Relaxed structures: I4/mcm Zr2Ni(110) on Fm-3m CaF2(111)

4 cells of Zr2Ni(110) on 7 of CaF2(111), with [1-11] along [2-31]; the film is strained by −3.0% and −3.6% in the plane and +4.5% along its normal. The learned potential PET-MAD placed the film on the substrate, for up to three pairs of terminations. DFT then relaxed up to 6 Å on each side of the interface, with the rest of the substrate held and the rest of the film rigid, and the same atoms of each slab alone.

The interface (42 Ca, 84 F, 24 Ni and 48 Zr atoms), relaxed in r2SCAN+rVV10:
198
Lattice="-1.9187 9.9698 0 -7.6747 -6.6465 0 0 0 46.08" pbc="T T F"
F -5.752 -3.321 6.956
F -7.67 0.002 6.956
F -3.833 0.002 6.956
F -9.589 3.325 6.956
F -5.752 3.325 6.956
F -1.914 3.325 6.956
F -3.833 6.649 6.956
Ca -7.673 -2.217 7.765
Ca -3.835 -2.217 7.765
Ca -5.754 1.106 7.765
Ca -1.917 1.106 7.765
Ca -7.673 4.429 7.765
Ca -3.835 4.429 7.765
Ca -1.917 7.753 7.765
F -7.67 -4.431 8.555
F -5.752 -1.108 8.555
F -1.914 -1.108 8.555
F -7.67 2.216 8.555
F -3.833 2.216 8.555
F -5.752 5.539 8.555
F -1.914 5.539 8.555
F -7.674 -2.216 10.098
F -3.837 -2.216 10.098
F -5.756 1.107 10.098
F -1.918 1.107 10.098
F -7.674 4.431 10.098
F -3.837 4.43 10.098
F -1.918 7.754 10.098
Ca -7.678 -4.432 10.882
Ca -5.76 -1.108 10.882
Ca -1.922 -1.108 10.882
Ca -7.678 2.215 10.882
Ca -3.841 2.215 10.882
Ca -5.76 5.538 10.882
Ca -1.922 5.538 10.882
F -5.756 -3.325 11.67
F -7.675 -0.002 11.67
F -3.837 -0.002 11.67
F -5.756 3.322 11.67
F -1.919 3.322 11.67
F -3.837 6.645 11.67
F -1.919 9.968 11.67
F -7.675 -4.431 13.241
F -5.756 -1.108 13.241
F -1.919 -1.108 13.241
F -7.675 2.216 13.241
F -3.837 2.216 13.241
F -5.756 5.539 13.241
F -1.919 5.539 13.241
Ca -5.756 -3.323 14.025
Ca -7.675 0 14.025
Ca -3.837 0 14.025
Ca 0 0 14.025
Ca -5.756 3.323 14.025
Ca -1.919 3.323 14.025
Ca -3.837 6.646 14.025
F -7.675 -2.216 14.808
F -3.837 -2.216 14.808
F -5.756 1.108 14.808
F -1.919 1.108 14.808
F -7.675 4.431 14.808
F -3.837 4.431 14.808
F -1.919 7.754 14.808
F -5.756 -3.323 16.375
F -7.675 0 16.375
F -3.837 0 16.375
F 0 0 16.375
F -5.756 3.323 16.375
F -1.919 3.323 16.375
F -3.837 6.646 16.375
Ca -7.675 -2.216 17.158
Ca -3.837 -2.216 17.158
Ca -5.756 1.108 17.158
Ca -1.919 1.108 17.158
Ca -7.675 4.431 17.158
Ca -3.837 4.431 17.158
Ca -1.919 7.754 17.158
F -7.675 -4.431 17.941
F -5.756 -1.108 17.941
F -1.919 -1.108 17.941
F -7.675 2.216 17.941
F -3.837 2.216 17.941
F -5.756 5.539 17.941
F -1.919 5.539 17.941
F -7.678 -2.19 19.489
F -3.859 -2.23 19.49
F -5.73 1.099 19.489
F -1.92 1.096 19.508
F -7.687 4.439 19.509
F -3.837 4.434 19.497
F -1.906 7.762 19.51
Ca -7.659 -4.43 20.281
Ca -5.756 -1.112 20.295
Ca -1.928 -1.091 20.273
Ca -7.68 2.201 20.273
Ca -3.829 2.213 20.283
Ca -5.769 5.542 20.285
Ca -1.913 5.544 20.282
F -5.79 3.294 20.989
F -1.861 3.317 21
F -3.854 6.701 20.992
F -5.841 -3.269 21.1
F -3.851 -0.095 21.092
F -7.58 0.04 21.092
F -0.006 0.007 21.116
F -3.766 1.988 22.574
F -3.838 4.442 22.598
F -5.996 5.628 22.598
F -1.725 5.7 22.576
F -7.685 -4.442 22.704
F -1.913 -1.103 22.679
F -7.688 2.236 22.661
F -5.746 -1.122 22.822
Ca -5.65 3.37 23.243
Ca -3.859 6.545 23.244
Ca -2.001 3.423 23.264
Ca -5.872 -3.336 23.529
Ca -3.778 -0.079 23.486
Ca -7.616 0.111 23.493
Ca -1.921 9.961 23.462
F -5.61 1.246 24.219
F -2.067 7.689 24.24
F -3.796 -2.398 24.321
F -7.841 -2.124 24.299
F -1.914 1.265 24.304
F -7.559 4.292 24.29
Zr -8.456 -1.803 26.434
Zr -5.15 1.72 26.354
Zr -2.175 1.945 26.411
Zr -6.964 3.924 26.412
Zr -5.484 6.855 26.436
Zr -2.492 7.195 26.367
Zr -5.534 -1.198 26.99
Zr -3.828 4.421 27.028
Zr -0.161 0.124 27.174
Zr -7.663 1.056 27.946
Zr -6.638 -3.878 27.972
Zr -2.864 -0.569 28.077
Ni -1.463 3.462 28.624
Ni -6.129 5.3 28.65
Ni -4.232 6.855 28.749
Ni -3.383 1.947 28.757
Ni -7.208 -1.455 28.91
Ni -5.319 0.313 28.943
Ni -8.065 3.582 28.975
Ni -2.307 8.464 28.995
Zr -5.615 2.905 29.481
Zr -2.014 5.851 29.488
Zr -4.684 -2.312 29.788
Zr -1.009 1.161 29.831
Zr -7.651 -2.862 31.22
Zr -6.707 -0.057 31.216
Zr -3.798 0.488 31.231
Zr -8.584 2.176 31.245
Zr -7.636 5.009 31.224
Zr -4.743 5.463 31.249
Zr -3.83 8.272 31.231
Zr -2.883 3.303 31.254
Zr -4.767 -2.269 32.753
Zr -0.93 1.055 32.753
Zr -5.727 2.716 32.753
Zr -1.889 6.039 32.753
Ni -7.168 -1.439 33.613
Ni -5.249 0.222 33.614
Ni -3.33 1.884 33.613
Ni -8.127 3.546 33.613
Ni -1.412 3.545 33.614
Ni -6.208 5.207 33.614
Ni -4.29 6.869 33.613
Ni -2.371 8.53 33.614
Zr -6.686 -3.931 34.484
Zr -2.849 -0.608 34.484
Zr -7.645 1.054 34.484
Zr -3.808 4.377 34.484
Zr -8.621 -1.698 36.042
Zr -5.715 -1.178 36.042
Zr -4.783 1.625 36.042
Zr -1.878 2.146 36.042
Zr -9.58 3.287 36.042
Zr -6.674 3.807 36.042
Zr -5.743 6.61 36.042
Zr -2.837 7.131 36.042
Zr -6.689 -3.928 37.471
Zr -2.851 -0.605 37.471
Zr -7.648 1.057 37.471
Zr -3.811 4.38 37.471
Ni -7.168 -1.438 38.387
Ni -5.252 0.224 38.386
Ni -3.331 1.885 38.387
Ni -8.127 3.547 38.387
Ni -1.415 3.548 38.386
Ni -6.211 5.209 38.386
Ni -4.29 6.87 38.387
Ni -2.374 8.533 38.386
Zr -4.766 -2.268 39.092
Zr -0.929 1.056 39.092
Zr -5.726 2.717 39.092
Zr -1.889 6.041 39.092

The strained slab of I4/mcm Zr2Ni(110) alone (24 Ni and 48 Zr atoms), relaxed in r2SCAN+rVV10:
72
Lattice="-1.9187 9.9698 0 -7.6747 -6.6465 0 0 0 25.6" pbc="T T F"
Zr -4.699 1.151 6.548
Zr -0.862 4.474 6.548
Zr -5.659 6.136 6.548
Zr -1.821 9.459 6.548
Zr -5.508 -1.763 6.551
Zr -1.67 1.56 6.551
Zr -6.467 3.222 6.551
Zr -2.63 6.545 6.551
Zr -6.542 -4.461 7.805
Zr -2.705 -1.138 7.805
Zr -7.501 0.524 7.805
Zr -3.664 3.847 7.805
Ni -7.022 -1.969 8.813
Ni -5.103 -0.307 8.808
Ni -3.184 1.354 8.813
Ni -7.981 3.016 8.813
Ni -1.266 3.016 8.808
Ni -6.063 4.678 8.808
Ni -4.144 6.339 8.813
Ni -2.225 8.001 8.808
Zr -4.623 -2.8 9.626
Zr -0.786 0.523 9.626
Zr -5.582 2.185 9.626
Zr -1.745 5.508 9.626
Zr -7.487 -3.376 11.164
Zr -6.556 -0.564 11.164
Zr -3.649 -0.052 11.164
Zr -8.446 1.609 11.164
Zr -2.718 2.76 11.164
Zr -7.515 4.421 11.164
Zr -4.609 4.932 11.164
Zr -3.677 7.744 11.164
Zr -4.622 -2.801 12.695
Zr -0.785 0.523 12.695
Zr -5.581 2.184 12.695
Zr -1.744 5.508 12.695
Ni -7.022 -1.971 13.556
Ni -5.104 -0.31 13.557
Ni -3.185 1.352 13.556
Ni -7.982 3.014 13.556
Ni -1.266 3.013 13.557
Ni -6.063 4.675 13.557
Ni -4.144 6.337 13.556
Ni -2.225 7.998 13.557
Zr -6.541 -4.463 14.427
Zr -2.703 -1.139 14.427
Zr -7.5 0.522 14.427
Zr -3.663 3.845 14.427
Zr -8.475 -2.23 15.985
Zr -5.57 -1.709 15.985
Zr -4.638 1.093 15.985
Zr -1.732 1.614 15.985
Zr -9.435 2.755 15.985
Zr -6.529 3.275 15.985
Zr -5.597 6.078 15.985
Zr -2.692 6.599 15.985
Zr -6.543 -4.46 17.413
Zr -2.706 -1.137 17.413
Zr -7.503 0.525 17.413
Zr -3.665 3.848 17.413
Ni -7.023 -1.97 18.329
Ni -5.107 -0.307 18.329
Ni -3.185 1.354 18.329
Ni -7.982 3.015 18.329
Ni -1.269 3.016 18.329
Ni -6.066 4.677 18.329
Ni -4.145 6.338 18.329
Ni -2.229 8.001 18.329
Zr -4.621 -2.8 19.035
Zr -0.784 0.524 19.035
Zr -5.581 2.185 19.035
Zr -1.743 5.509 19.035

The interface (42 Ca, 84 F, 24 Ni and 48 Zr atoms), relaxed in r2SCAN+rVV10:
198
Lattice="-1.9187 9.9698 0 -7.6747 -6.6465 0 0 0 46.08" pbc="T T F"
F -5.752 -3.321 6.928
F -7.67 0.002 6.928
F -3.833 0.002 6.928
F -9.589 3.325 6.928
F -5.752 3.325 6.928
F -1.914 3.325 6.928
F -3.833 6.649 6.928
Ca -7.673 -2.217 7.737
Ca -3.835 -2.217 7.737
Ca -5.754 1.106 7.737
Ca -1.917 1.106 7.737
Ca -7.673 4.429 7.737
Ca -3.835 4.429 7.737
Ca -1.917 7.753 7.737
F -7.67 -4.431 8.528
F -5.752 -1.108 8.528
F -1.914 -1.108 8.528
F -7.67 2.216 8.528
F -3.833 2.216 8.528
F -5.752 5.539 8.528
F -1.914 5.539 8.528
F -7.674 -2.216 10.07
F -3.837 -2.216 10.07
F -5.756 1.107 10.07
F -1.918 1.107 10.07
F -7.674 4.431 10.07
F -3.837 4.43 10.07
F -1.918 7.754 10.07
Ca -7.678 -4.432 10.854
Ca -5.76 -1.108 10.854
Ca -1.922 -1.108 10.854
Ca -7.678 2.215 10.854
Ca -3.841 2.215 10.854
Ca -5.76 5.538 10.854
Ca -1.922 5.538 10.854
F -5.756 -3.325 11.642
F -7.675 -0.002 11.642
F -3.837 -0.002 11.642
F -5.756 3.322 11.642
F -1.919 3.322 11.642
F -3.837 6.645 11.642
F -1.919 9.968 11.642
F -7.675 -4.431 13.214
F -5.756 -1.108 13.214
F -1.919 -1.108 13.214
F -7.675 2.216 13.214
F -3.837 2.216 13.214
F -5.756 5.539 13.214
F -1.919 5.539 13.214
Ca -5.756 -3.323 13.997
Ca -7.675 0 13.997
Ca -3.837 0 13.997
Ca 0 0 13.997
Ca -5.756 3.323 13.997
Ca -1.919 3.323 13.997
Ca -3.837 6.646 13.997
F -7.675 -2.216 14.78
F -3.837 -2.216 14.78
F -5.756 1.108 14.78
F -1.919 1.108 14.78
F -7.675 4.431 14.78
F -3.837 4.431 14.78
F -1.919 7.754 14.78
F -5.756 -3.323 16.347
F -7.675 0 16.347
F -3.837 0 16.347
F 0 0 16.347
F -5.756 3.323 16.347
F -1.919 3.323 16.347
F -3.837 6.646 16.347
Ca -7.675 -2.216 17.13
Ca -3.837 -2.216 17.13
Ca -5.756 1.108 17.13
Ca -1.919 1.108 17.13
Ca -7.675 4.431 17.13
Ca -3.837 4.431 17.13
Ca -1.919 7.754 17.13
F -7.675 -4.431 17.913
F -5.756 -1.108 17.913
F -1.919 -1.108 17.913
F -7.675 2.216 17.913
F -3.837 2.216 17.913
F -5.756 5.539 17.913
F -1.919 5.539 17.913
F -7.682 -2.223 19.462
F -3.826 -2.22 19.477
F -5.742 1.108 19.466
F -1.927 1.106 19.507
F -7.692 4.434 19.49
F -3.846 4.43 19.474
F -1.909 7.766 19.484
Ca -7.67 -4.402 20.237
Ca -3.869 2.227 20.24
Ca -5.769 -1.11 20.271
Ca -1.927 -1.138 20.255
Ca -7.656 2.174 20.295
Ca -5.761 5.537 20.258
Ca -1.877 5.571 20.283
F -7.614 -0.026 21.025
F -9.59 3.317 21.049
F -1.965 3.374 21.037
F -3.782 6.615 21.044
F -5.767 -3.262 21.054
F -3.863 -0.044 21.054
F -5.803 3.315 21.057
F -7.684 -4.284 22.54
F -3.943 2.16 22.54
F -5.772 5.587 22.5
F -2.007 -1.238 22.617
F -7.638 2.063 22.713
F -1.777 5.706 22.724
F -5.749 -1.131 22.886
Ca -7.653 -6.51 23.278
Ca -3.756 0.021 23.344
Ca -2.034 3.297 23.304
Ca -5.777 3.362 23.432
Ca -3.774 6.59 23.404
Ca -5.801 -3.363 23.457
Ca -7.651 0.052 23.841
F -1.899 1.12 23.825
F -7.682 4.438 23.939
F -3.857 4.43 23.908
F -7.952 -2.297 24.423
F -5.496 1.099 24.406
F -2.015 8.145 24.43
F -3.793 -3.043 24.585
Zr -2.038 8.916 26.543
Zr -4.963 0.995 26.568
Zr -0.832 4.141 26.554
Zr -5.745 5.995 26.552
Ni -2.489 0.039 27.198
Ni -0.512 1.598 27.198
Ni -7.313 1.684 27.235
Ni -5.349 3.445 27.233
Ni -3.35 5.01 27.218
Ni -6.203 -3.297 27.275
Ni -4.381 -1.524 27.273
Ni -1.442 6.569 27.266
Zr -7.737 4.17 28.112
Zr -6.741 -0.784 28.207
Zr -2.9 2.538 28.161
Zr -3.893 7.497 28.281
Zr -3.897 -0.191 29.633
Zr -0.992 0.292 29.615
Zr -4.841 4.752 29.63
Zr -1.928 5.253 29.646
Zr -7.71 -3.58 29.652
Zr -4.818 -3.019 29.662
Zr -8.698 1.42 29.665
Zr -5.806 1.983 29.66
Zr -6.755 -0.799 31.211
Zr -2.915 2.524 31.185
Zr -7.718 4.186 31.178
Zr -3.878 7.513 31.216
Ni -6.277 -3.292 32.058
Ni -4.358 -1.63 32.056
Ni -2.439 0.031 32.058
Ni -7.236 1.693 32.058
Ni -0.521 1.693 32.056
Ni -5.318 3.355 32.056
Ni -3.399 5.016 32.058
Ni -1.48 6.678 32.056
Zr -4.835 0.863 32.917
Zr -0.997 4.187 32.917
Zr -5.794 5.848 32.917
Zr -1.957 9.171 32.917
Zr -6.75 -4.683 34.451
Zr -5.803 -1.9 34.453
Zr -2.913 -1.359 34.451
Zr -7.709 0.302 34.451
Zr -1.965 1.423 34.453
Zr -6.762 3.085 34.453
Zr -3.872 3.626 34.451
Zr -2.925 6.408 34.453
Zr -4.838 0.864 36.009
Zr -1 4.187 36.009
Zr -5.797 5.849 36.009
Zr -1.96 9.172 36.009
Ni -6.277 -3.289 36.809
Ni -4.357 -1.627 36.81
Ni -2.44 0.034 36.809
Ni -7.237 1.696 36.809
Ni -0.52 1.696 36.81
Ni -5.317 3.358 36.81
Ni -3.399 5.019 36.809
Ni -1.479 6.681 36.81
Zr -6.758 -0.797 37.843
Zr -2.92 2.527 37.843
Zr -7.717 4.188 37.843
Zr -3.88 7.512 37.843
Zr -4.784 -3.07 39.039
Zr -0.947 0.253 39.039
Zr -5.743 1.915 39.039
Zr -1.906 5.238 39.039
Zr -7.768 -3.502 39.053
Zr -3.931 -0.179 39.053
Zr -8.727 1.483 39.053
Zr -4.89 4.806 39.053

The strained slab of I4/mcm Zr2Ni(110) alone (24 Ni and 48 Zr atoms), relaxed in r2SCAN+rVV10:
72
Lattice="-1.9187 9.9698 0 -7.6747 -6.6465 0 0 0 25.6" pbc="T T F"
Zr -4.844 0.859 6.618
Zr -1.007 4.182 6.618
Zr -5.803 5.844 6.618
Zr -1.966 9.167 6.618
Ni -6.283 -3.295 7.233
Ni -4.365 -1.633 7.25
Ni -2.446 0.028 7.233
Ni -7.243 1.69 7.233
Ni -0.527 1.69 7.25
Ni -5.324 3.351 7.25
Ni -3.405 5.013 7.233
Ni -1.487 6.675 7.25
Zr -6.763 -0.803 8.195
Zr -2.926 2.52 8.195
Zr -7.722 4.182 8.195
Zr -3.885 7.505 8.195
Zr -7.734 -3.56 9.624
Zr -4.832 -3.031 9.625
Zr -3.897 -0.236 9.624
Zr -0.994 0.292 9.625
Zr -8.694 1.425 9.624
Zr -5.791 1.954 9.625
Zr -4.856 4.748 9.624
Zr -1.954 5.277 9.625
Zr -6.763 -0.803 11.187
Zr -2.925 2.52 11.187
Zr -7.722 4.182 11.187
Zr -3.885 7.505 11.187
Ni -6.284 -3.297 12.042
Ni -4.365 -1.635 12.041
Ni -2.446 0.027 12.042
Ni -7.243 1.688 12.042
Ni -0.528 1.689 12.041
Ni -5.324 3.35 12.041
Ni -3.406 5.012 12.042
Ni -1.487 6.674 12.041
Zr -4.842 0.859 12.901
Zr -1.004 4.182 12.901
Zr -5.801 5.843 12.901
Zr -1.964 9.167 12.901
Zr -6.757 -4.687 14.435
Zr -5.81 -1.905 14.437
Zr -2.919 -1.364 14.435
Zr -7.716 0.298 14.435
Zr -1.972 1.419 14.437
Zr -6.769 3.08 14.437
Zr -3.879 3.621 14.435
Zr -2.932 6.404 14.437
Zr -4.845 0.859 15.993
Zr -1.007 4.182 15.993
Zr -5.804 5.844 15.993
Zr -1.967 9.167 15.993
Ni -6.284 -3.293 16.794
Ni -4.364 -1.632 16.794
Ni -2.447 0.03 16.794
Ni -7.244 1.691 16.794
Ni -0.527 1.692 16.794
Ni -5.324 3.353 16.794
Ni -3.406 5.015 16.794
Ni -1.486 6.676 16.794
Zr -6.765 -0.801 17.827
Zr -2.927 2.522 17.827
Zr -7.724 4.184 17.827
Zr -3.887 7.507 17.827
Zr -7.775 -3.507 19.037
Zr -4.791 -3.075 19.023
Zr -3.938 -0.183 19.037
Zr -0.954 0.249 19.023
Zr -8.734 1.478 19.037
Zr -5.75 1.91 19.023
Zr -4.897 4.801 19.037
Zr -1.913 5.234 19.023
